Relaxed surfaces of YCa3Sc8O16 (Pm)

Miller indices refer to the conventional cell with roughly a = 9.5 Å, b = 3.1 Å, c = 11.1 Å, beta = 90.0°. A slab's termination, or an adsorbate's site, needn't be the most stable one. Unless it was free, the lattice is the bulk crystal's, which may come from another functional.

A (100) slab (6 Ca, 32 O, 16 Sc and 2 Y atoms), relaxed in r2SCAN with the first 32 atoms held:
56
Lattice="3.1312 0 0 0 11.111 0 0 0 34.0815" pbc="T T F"
O 1.566 9.114 11.937
Y 0 7.303 12.28
Ca 1.566 1.706 12.353
O 0 3.624 12.699
O 0 0.234 13.487
O 1.566 6.398 13.873
Sc 1.566 9.927 13.918
Sc 1.566 4.295 14.003
O 0 8.644 14.372
O 1.566 2.387 14.864
Sc 0 1.177 15.423
O 0 4.713 15.433
Sc 0 6.778 15.369
O 1.566 10.815 15.821
O 1.566 7.496 16.659
Ca 0 9.413 16.998
Ca 1.566 3.828 17.084
O 0 1.887 17.409
O 0 5.288 18.233
Sc 1.566 6.722 18.627
O 1.566 10.238 18.623
Sc 1.566 1.225 18.719
O 0 7.9 19.288
O 1.566 3.136 19.574
Sc 0 9.864 20.066
O 0 0.828 20.152
Sc 0 4.34 20.153
O 1.566 5.818 20.594
O 1.566 9.089 21.371
Y 0 7.278 21.714
Ca 1.566 1.682 21.787
O 0 3.6 22.133
Ca 1.566 3.743 7.805
O 0 2.106 8.12
O 0 5.289 8.775
Sc 1.566 1.222 9.25
Sc 1.566 6.7 9.3
O 1.566 10.31 9.253
O 0 7.803 9.93
O 1.566 3.176 10.227
Sc 0 9.894 10.432
O 0 0.86 10.73
Sc 0 4.306 10.742
O 1.566 5.834 11.17
O 0 0.199 22.932
O 1.566 6.41 23.252
Sc 1.566 9.852 23.343
Sc 1.566 4.257 23.59
O 0 8.638 23.73
O 1.566 2.234 24.24
Sc 0 1.111 24.752
O 0 4.763 24.771
Sc 0 6.744 24.819
O 1.566 10.762 25.302
O 1.566 7.634 25.911
Ca 0 9.273 26.309

A (001) slab (3 Ca, 16 O, 8 Sc and 1 Y atoms), relaxed in r2SCAN with the first 12 atoms held:
28
Lattice="3.1312 0 0 0 9.4338 0 0 0 25.6497" pbc="T T F"
O 1.566 8.67 10.9
Sc 1.566 3.965 11.222
Sc 0 0.679 11.27
Ca 0 7.046 11.729
O 1.566 1.986 12.041
O 0 4.422 12.505
O 0 9.341 13.236
O 1.566 6.712 13.647
Y 0 2.334 13.852
Sc 0 5.425 14.368
Sc 1.566 8.683 14.416
O 1.566 3.929 14.752
O 1.566 4.539 7.83
O 0 7.41 8.395
Ca 1.566 2.432 8.512
Sc 0 5.367 8.749
Sc 1.566 8.543 8.885
O 0 0.685 8.968
O 0 3.371 9.909
O 1.566 5.823 10.367
O 1.566 1.203 15.221
O 0 8.199 15.768
O 0 5.475 16.544
Sc 1.566 3.912 16.801
Sc 0 0.713 16.909
O 0 2.761 17.221
Ca 1.566 7.211 17.164
O 1.566 9.349 17.81

A (10-1) slab (12 Ca, 64 O, 32 Sc and 4 Y atoms), relaxed in r2SCAN with the first 46 atoms held:
112
Lattice="6.2623 0 0 0 14.5941 0 0 0 29.6646" pbc="T T F"
Sc 1.566 0.661 12.184
Sc 4.697 0.661 12.184
O 1.566 8.325 12.369
O 4.697 8.325 12.369
Y 0 4.07 12.814
Y 3.131 4.07 12.814
Sc 0 7.108 13.228
Sc 3.131 7.108 13.228
O 0 11.215 13.227
O 3.131 11.215 13.227
O 1.566 2.35 13.445
O 4.697 2.35 13.445
O 0 0.055 13.546
O 3.131 0.055 13.546
O 1.566 5.673 13.723
O 4.697 5.673 13.723
Sc 1.566 9.864 13.798
Sc 4.697 9.864 13.798
Ca 1.566 12.907 14.233
Ca 4.697 12.907 14.233
O 0 8.635 14.634
O 3.131 8.635 14.634
Sc 0 1.672 14.832
Sc 3.131 1.672 14.832
O 0 3.741 15.277
O 3.131 3.741 15.277
O 1.566 10.769 15.686
O 4.697 10.769 15.686
Sc 1.566 5.014 15.76
Sc 4.697 5.014 15.76
O 0 13.278 16.053
O 3.131 13.278 16.053
O 1.566 1.387 16.28
O 4.697 1.387 16.28
O 0 6.374 16.348
O 3.131 6.374 16.348
Ca 1.566 8.23 16.434
Ca 4.697 8.23 16.434
Sc 0 11.314 16.906
Sc 3.131 11.314 16.906
Sc 1.566 14.118 17.282
Sc 4.697 14.118 17.282
Ca 0 2.63 17.778
Ca 3.131 2.63 17.778
O 1.566 4.461 17.786
O 4.697 4.461 17.786
Sc 0 7.833 8.01
O 0 9.857 8.043
O 3.131 10.015 8.154
Sc 1.584 11.085 8.612
Sc 4.679 11.085 8.612
O 1.561 1.915 8.699
O 4.701 1.915 8.699
O 0 4.808 8.989
O 0 12.596 9.046
O 3.131 4.753 9.057
O 3.131 12.608 9.069
O 1.393 7.549 9.268
O 4.87 7.549 9.268
Ca 1.567 14.407 9.348
Ca 4.696 14.407 9.348
Sc 0 2.811 9.543
Sc 3.131 2.798 9.565
Sc 1.566 5.553 10.066
Sc 4.697 5.553 10.066
Ca 3.131 8.594 10.282
O 1.551 10.626 10.561
O 4.711 10.626 10.561
O 0 0.9 10.831
O 3.131 0.904 10.835
Ca 0 8.747 10.75
O 1.56 3.648 11.115
O 4.702 3.648 11.115
Sc 0 11.995 11.247
Sc 3.131 11.946 11.259
O 3.131 6.12 11.425
O 0 6.052 11.48
O 1.573 13.207 11.627
O 4.689 13.207 11.627
O 0 9.436 17.858
O 3.131 9.527 17.966
O 1.554 12.145 18.216
O 4.709 12.145 18.216
Sc 3.131 5.846 18.428
Sc 0 5.869 18.428
O 0 0.045 18.485
O 3.131 0.038 18.495
O 1.584 7.135 18.778
O 4.679 7.135 18.778
Sc 1.489 9.274 19.388
Sc 4.774 9.274 19.388
O 1.574 2.191 19.524
O 4.688 2.191 19.524
Y 3.131 12.622 19.899
Y 0 12.468 20.065
Sc 0 0.902 20.422
Sc 3.131 0.948 20.454
O 3.131 5.148 20.498
O 0 5.155 20.525
O 0 8.458 20.598
O 3.131 8.565 20.689
O 1.724 11.008 20.761
O 4.539 11.008 20.761
O 1.568 14.116 20.768
O 4.694 14.116 20.768
Sc 1.563 3.592 20.962
Sc 4.699 3.592 20.962
Ca 1.554 6.874 21.19
Ca 4.708 6.874 21.19
O 0 2.568 21.673
O 3.131 2.579 21.692
Sc 3.131 10.114 21.852

A (101) slab (12 Ca, 64 O, 32 Sc and 4 Y atoms), relaxed in r2SCAN with the first 44 atoms held:
112
Lattice="6.2623 0 0 0 14.5573 0 0 0 29.7009" pbc="T T F"
Sc 1.566 8.979 12.223
Sc 4.697 8.979 12.223
O 1.566 1.316 12.38
O 4.697 1.316 12.38
Ca 0 5.637 12.806
Ca 3.131 5.637 12.806
Sc 0 2.575 13.273
Sc 3.131 2.575 13.273
O 0 13 13.284
O 3.131 13 13.284
O 1.566 7.319 13.51
O 4.697 7.319 13.51
O 0 9.604 13.571
O 3.131 9.604 13.571
O 1.566 3.958 13.79
O 4.697 3.958 13.79
Sc 1.566 14.355 13.842
Sc 4.697 14.355 13.842
Ca 1.566 11.315 14.263
Ca 4.697 11.315 14.263
O 0 1.044 14.661
O 3.131 1.044 14.661
Sc 0 7.969 14.85
Sc 3.131 7.969 14.85
O 0 5.969 15.531
O 3.131 5.969 15.531
O 1.566 13.461 15.735
O 4.697 13.461 15.735
Sc 1.566 4.644 15.791
Sc 4.697 4.644 15.791
O 0 10.929 16.081
O 3.131 10.929 16.081
O 1.566 8.224 16.346
O 4.697 8.224 16.346
O 0 3.295 16.42
O 3.131 3.295 16.42
Ca 1.566 1.44 16.491
Ca 4.697 1.44 16.491
Sc 0 12.901 16.944
Sc 3.131 12.901 16.944
Sc 1.566 10.128 17.327
Sc 4.697 10.128 17.327
Y 0 7.068 17.781
Y 3.131 7.068 17.781
Sc 0 1.843 7.978
O 0 14.37 8.077
O 3.131 14.318 8.352
O 1.558 7.745 8.719
O 4.704 7.745 8.719
Sc 1.582 13.164 8.656
Sc 4.68 13.164 8.656
O 0 4.767 8.958
O 3.131 4.872 9.037
O 0 11.689 9.129
O 3.131 11.681 9.106
O 1.431 2.051 9.284
O 4.832 2.051 9.284
Ca 1.566 9.817 9.382
Ca 4.697 9.817 9.382
Sc 0 6.812 9.558
Sc 3.131 6.834 9.587
Sc 1.571 4.137 10.074
Sc 4.692 4.137 10.074
Y 3.131 1.117 10.369
O 1.538 13.701 10.616
O 4.724 13.701 10.616
Y 0 1.029 10.759
O 0 8.769 10.863
O 3.131 8.761 10.866
O 1.551 5.989 11.03
O 4.711 5.989 11.03
O 3.131 3.286 11.321
Sc 0 12.246 11.296
Sc 3.131 12.293 11.315
O 0 3.358 11.402
O 1.578 11.054 11.659
O 4.684 11.054 11.659
O 1.561 5.224 17.882
O 4.702 5.224 17.882
O 0 0.163 18.003
O 3.131 0.174 18
O 1.555 12.062 18.193
O 4.707 12.062 18.193
O 0 9.348 18.406
O 3.131 9.417 18.448
Sc 0 3.814 18.505
Sc 3.131 3.832 18.5
O 1.586 2.531 18.83
O 4.677 2.531 18.83
Sc 1.517 0.462 19.45
Sc 4.746 0.462 19.45
O 1.581 7.396 19.514
O 4.681 7.396 19.514
Ca 3.131 11.662 19.917
Ca 0 11.864 20.26
Sc 0 8.787 20.455
Sc 3.131 8.763 20.499
O 0 1.249 20.645
O 0 4.501 20.602
O 3.131 4.506 20.574
O 3.131 1.173 20.76
O 1.559 10.054 20.782
O 4.704 10.054 20.782
O 1.722 13.369 20.791
O 4.54 13.369 20.791
Sc 1.566 6.075 21.017
Sc 4.696 6.075 21.017
Ca 1.551 2.825 21.279
Ca 4.712 2.825 21.279
O 0 7.112 21.694
O 3.131 7.103 21.72
Sc 3.131 14.137 21.887
